Relaxed structures from a DFT study of the aqueous equilibrium [Pd(C2H3N3)(H2O)3]²⁺ ⇌ [Pd(C2H3N3)(OH)(H2O)2]⁺ + H⁺; ligand, in any protonation state: 1,2,4-triazole

They can include metastable forms and fragments. Learned potentials proposed many of the starting structures.

A dissolved species (2 C, 9 H, 3 N, 3 O and 1 Pd atoms, charge +2, singlet), relaxed in B3LYP-D4 in a continuum of water:
18
pbc="F F F"
Pd -0.679 -0.095 0.936
C 1.122 -0.484 -2.636
N 1.582 0.772 -2.383
C 1.091 1.135 -1.182
N 0.364 0.128 -0.734
N 0.378 -0.891 -1.638
H 1.349 -1.05 -3.538
H 1.265 2.087 -0.685
O -1.315 -1.887 0.191
O -0.075 1.75 1.608
O -1.797 -0.326 2.664
H 2.183 1.338 -2.985
H -0.803 -2.024 -0.646
H -1.11 -2.639 0.777
H 0.855 1.752 1.903
H -0.596 2.048 2.376
H -1.273 -0.665 3.413
H -2.541 -0.946 2.561

A dissolved species (2 C, 9 H, 3 N, 3 O and 1 Pd atoms, charge +2, singlet), relaxed in B3LYP-D4 in a continuum of water:
18
pbc="F F F"
Pd -0.581 -0.963 -0.223
C 1.624 1.921 1.503
N 1.442 2.569 0.319
C 0.699 1.76 -0.462
N 0.448 0.667 0.234
N 1.022 0.758 1.466
H 2.188 2.323 2.342
H 0.371 1.976 -1.476
O -0.186 -1.63 1.67
O -0.992 -0.199 -2.084
O -1.589 -2.718 -0.65
H 0.297 -2.477 1.684
H -0.681 -0.783 -2.8
H -2.106 -2.679 -1.475
H 1.798 3.492 0.065
H -2.218 -2.979 0.047
H 0.412 -0.951 2.071
H -1.95 -0.086 -2.23

A dissolved species (2 C, 9 H, 3 N, 3 O and 1 Pd atoms, charge +2, singlet), relaxed in B3LYP-D4 in a continuum of water:
18
pbc="F F F"
Pd 0.004 -0.146 -1.141
C 0.062 1.301 2.609
N -0.396 0.063 2.941
C -0.501 -0.639 1.796
N -0.116 0.156 0.813
N 0.239 1.372 1.312
H 0.25 2.099 3.326
H -0.845 -1.667 1.707
O 0.096 -0.428 -3.19
O -0.742 -2.049 -0.921
O 0.666 1.779 -1.308
H -1.352 -2.283 -1.644
H 0.883 -0.93 -3.471
H 1.558 1.843 -1.698
H -0.623 -0.275 3.879
H 0.124 0.408 -3.689
H -0.038 -2.724 -0.942
H 0.729 2.12 -0.38

A dissolved species (2 C, 9 H, 3 N, 3 O and 1 Pd atoms, charge +2, singlet), relaxed in B3LYP-D4 in a continuum of water:
18
pbc="F F F"
Pd -0.834 0.895 -0.018
C 1.014 -2.674 0.015
N 2.118 -1.944 0.331
C 1.736 -0.654 0.378
N 0.445 -0.615 0.099
N -0.016 -1.876 -0.13
H 1.005 -3.757 -0.096
H 2.379 0.194 0.604
O -2.243 2.41 -0.097
O 0.561 2.322 0.463
O -2.278 -0.488 -0.441
H -2.706 -0.348 -1.306
H -1.845 3.298 -0.156
H 1.313 2.36 -0.157
H 3.061 -2.301 0.5
H -1.805 -1.358 -0.489
H -2.858 2.341 -0.849
H 0.952 2.195 1.347

A dissolved species (2 C, 9 H, 3 N, 3 O and 1 Pd atoms, charge +2, singlet), relaxed in B3LYP-D4 in a continuum of water:
18
pbc="F F F"
Pd -0.777 0.854 0.072
C 1.117 -2.689 -0.063
N 2.225 -1.947 0.21
C 1.825 -0.664 0.305
N 0.521 -0.643 0.095
N 0.069 -1.906 -0.136
H 1.12 -3.77 -0.197
H 2.466 0.188 0.518
O -2.154 2.397 0.091
O 0.717 2.2 0.491
O -2.235 -0.539 -0.261
H -2.729 -0.388 -1.088
H -2.065 3 -0.671
H 0.374 3.014 0.905
H 3.181 -2.291 0.322
H -1.759 -1.402 -0.361
H -3.08 2.093 0.081
H 1.185 2.492 -0.314

A dissolved species with 12 outer waters (2 C, 33 H, 3 N, 15 O and 1 Pd atoms, charge +2, singlet), relaxed in B3LYP-D4 in a continuum of water:
54
pbc="F F F"
Pd 0.357 0.322 -1.052
C 2.958 0.07 -4.125
N 3.13 1.401 -3.907
C 2.323 1.723 -2.878
N 1.693 0.625 -2.495
N 2.087 -0.421 -3.275
H 3.476 -0.494 -4.898
H 2.212 2.712 -2.442
O 0.2 -1.608 -1.698
O 0.505 2.272 -0.445
O -1.005 0.019 0.436
H 3.762 2.053 -4.435
H 0.9 -1.721 -2.38
H 0.357 -2.298 -0.949
H 0.972 2.286 0.442
H -0.426 2.574 -0.217
H -0.518 -0.092 1.313
H -1.635 -0.756 0.332
O -2.853 -1.829 0.185
H -2.896 -1.861 -0.802
H -2.583 -2.734 0.462
O 0.531 -3.358 0.132
H 0.905 -3.055 0.99
H -0.337 -3.76 0.365
O 4.806 3.054 -5.33
H 4.352 3.788 -5.774
H 5.488 3.48 -4.786
O -2.49 -1.908 -2.534
H -2.78 -1.123 -3.023
H -1.529 -1.776 -2.387
O -1.042 3.217 2.978
H -0.098 3.046 2.761
H -1.063 4.071 3.436
O -1.981 2.696 0.417
H -1.767 2.993 1.332
H -2.002 1.721 0.493
O 0.291 -0.132 2.689
H -0.462 0.026 3.316
H 0.666 -1.029 2.838
O 1.401 2.24 2.052
H 2.307 2.416 2.345
H 1.172 1.324 2.354
O -1.929 0.72 3.971
H -2.625 0.42 3.34
H -1.718 1.64 3.699
O -1.962 -4.37 0.849
H -2.043 -4.666 1.77
H -2.338 -5.091 0.317
O -3.909 -0.177 2.207
H -3.599 -0.74 1.464
H -4.33 0.585 1.782
O 1.463 -2.622 2.676
H 2.428 -2.578 2.774
H 1.179 -3.294 3.316

A dissolved species (2 C, 8 H, 3 N, 3 O and 1 Pd atoms, charge +1, singlet), relaxed in B3LYP-D4 in a continuum of water:
17
pbc="F F F"
Pd 0.263 -0.484 1.176
C 0.078 1.192 -2.489
N -0.862 0.239 -2.726
C -0.983 -0.481 -1.591
N -0.146 0.027 -0.706
N 0.525 1.078 -1.262
H 0.399 1.932 -3.221
H -1.651 -1.325 -1.443
O 1.807 0.951 1.139
O -1.109 -1.89 1.208
O 0.739 -1.038 3.134
H -1.378 0.088 -3.595
H 1.722 1.625 1.836
H 1.686 1.42 0.281
H -1.963 -1.475 1.011
H 0.855 -0.284 3.739
H 0.018 -1.574 3.51

A dissolved species (2 C, 8 H, 3 N, 3 O and 1 Pd atoms, charge +1, singlet), relaxed in B3LYP-D4 in a continuum of water:
17
pbc="F F F"
Pd 0.275 1.068 0.073
C -0.817 -1.645 -0.562
N -0.248 -0.84 0.339
C -0.08 -1.613 1.456
N -0.516 -2.841 1.279
N -0.973 -2.838 0.008
H -1.107 -1.393 -1.58
H 0.364 -1.251 2.381
O 1.238 0.548 -1.735
O 0.878 3.061 -0.148
O -0.585 1.613 1.745
H 2.191 0.743 -1.714
H 0.765 3.403 -1.052
H -1.26 0.961 1.99
H -1.381 -3.677 -0.408
H 0.891 1.043 -2.498
H 0.366 3.657 0.427

A dissolved species with 12 outer waters (2 C, 32 H, 3 N, 15 O and 1 Pd atoms, charge +1, singlet), relaxed in B3LYP-D4 in a continuum of water:
53
pbc="F F F"
Pd 0.25 0.108 0.099
C 0.368 -2.867 -0.389
N 0.018 -1.864 0.428
C -0.518 -2.474 1.524
N -0.508 -3.786 1.408
N 0.052 -4.015 0.2
H 0.831 -2.772 -1.367
H -0.903 -1.936 2.386
O 0.991 -0.329 -1.792
O 0.55 2.127 -0.244
O -0.463 0.451 1.918
H 1.966 -0.116 -1.87
H -0.078 2.504 -0.942
H -1.129 1.161 1.835
H 0.187 -4.999 -0.16
H 0.518 0.192 -2.504
H 0.449 2.708 0.56
O 0.323 3.694 1.927
H 0.776 4.55 1.935
H 0.779 3.112 2.592
O 3.587 0.253 -1.909
H 3.54 1.214 -1.67
H 3.946 0.227 -2.809
O -0.275 -7.995 1.58
H -0.975 -8.654 1.448
H -0.681 -7.294 2.15
O -3.386 3.16 -0.679
H -3.85 4.011 -0.697
H -3.034 3.075 0.242
O -0.189 5.655 -2.633
H 0.235 5.718 -3.503
H 0.494 5.946 -2.008
O -1.053 3.114 -2.051
H -1.944 3.185 -1.619
H -0.764 4.032 -2.272
O -1.248 -5.921 3.079
H -1.034 -5.137 2.512
H -2.214 -5.919 3.159
O -0.391 1.009 -3.627
H 0.138 1.318 -4.378
H -0.67 1.828 -3.147
O -2.255 2.777 1.779
H -2.787 2.958 2.568
H -1.419 3.284 1.899
O 3.123 2.795 -1.064
H 2.198 2.596 -0.791
H 3.039 3.452 -1.772
O 0.406 -6.583 -0.643
H -0.191 -6.823 -1.369
H 0.134 -7.156 0.121
O 1.333 1.683 3.385
H 0.66 1.137 2.865
H 1.068 1.607 4.314

A dissolved species with 12 outer waters (2 C, 32 H, 3 N, 15 O and 1 Pd atoms, charge +1, singlet), relaxed in B3LYP-D4 in a continuum of water:
53
pbc="F F F"
Pd 0.951 -0.368 0.9
C -1.386 0.528 -2.293
N -1.01 -0.709 -2.708
C -0.21 -1.199 -1.743
N -0.109 -0.292 -0.785
N -0.848 0.801 -1.125
H -2.041 1.19 -2.854
H 0.27 -2.174 -1.754
O 1.997 1.343 0.353
O 0.068 -2.081 1.401
O 2.073 -0.417 2.645
H -1.278 -1.2 -3.616
H 2.04 2.049 1.072
H 1.616 1.787 -0.422
H -0.892 -1.948 1.423
H 1.592 0.12 3.348
H 2.069 -1.347 2.998
O 1.626 -2.992 3.335
H 1.204 -3.058 4.205
H 0.89 -2.789 2.694
O 0.588 -4.092 -0.262
H 0.839 -4.848 0.288
H 0.413 -3.342 0.378
O -1.212 3.101 0.479
H -0.486 3.71 0.215
H -1.073 2.288 -0.065
O 0.974 4.815 0.028
H 1.512 4.391 0.73
H 1.466 4.659 -0.793
O 2.025 3.281 2.117
H 1.171 3.209 2.62
H 2.738 3.347 2.77
O 0.699 0.903 4.468
H 1.261 1.35 5.12
H 0.225 1.631 3.993
O -1.661 5.03 4.406
H -1.943 4.805 5.307
H -1.052 5.777 4.523
O -1.804 -4.403 -1.532
H -0.935 -4.305 -1.062
H -2.283 -3.582 -1.342
O -0.459 2.922 3.081
H -0.823 2.92 2.156
H -0.893 3.669 3.555
O -1.677 -1.978 -4.974
H -1.6 -2.944 -4.772
H -1.002 -1.794 -5.668
O 0.208 -1.409 -6.946
H 0.156 -0.481 -7.225
H 1.119 -1.515 -6.631
O -1.425 -4.6 -4.226
H -2.109 -5.196 -4.565
H -1.577 -4.561 -3.246
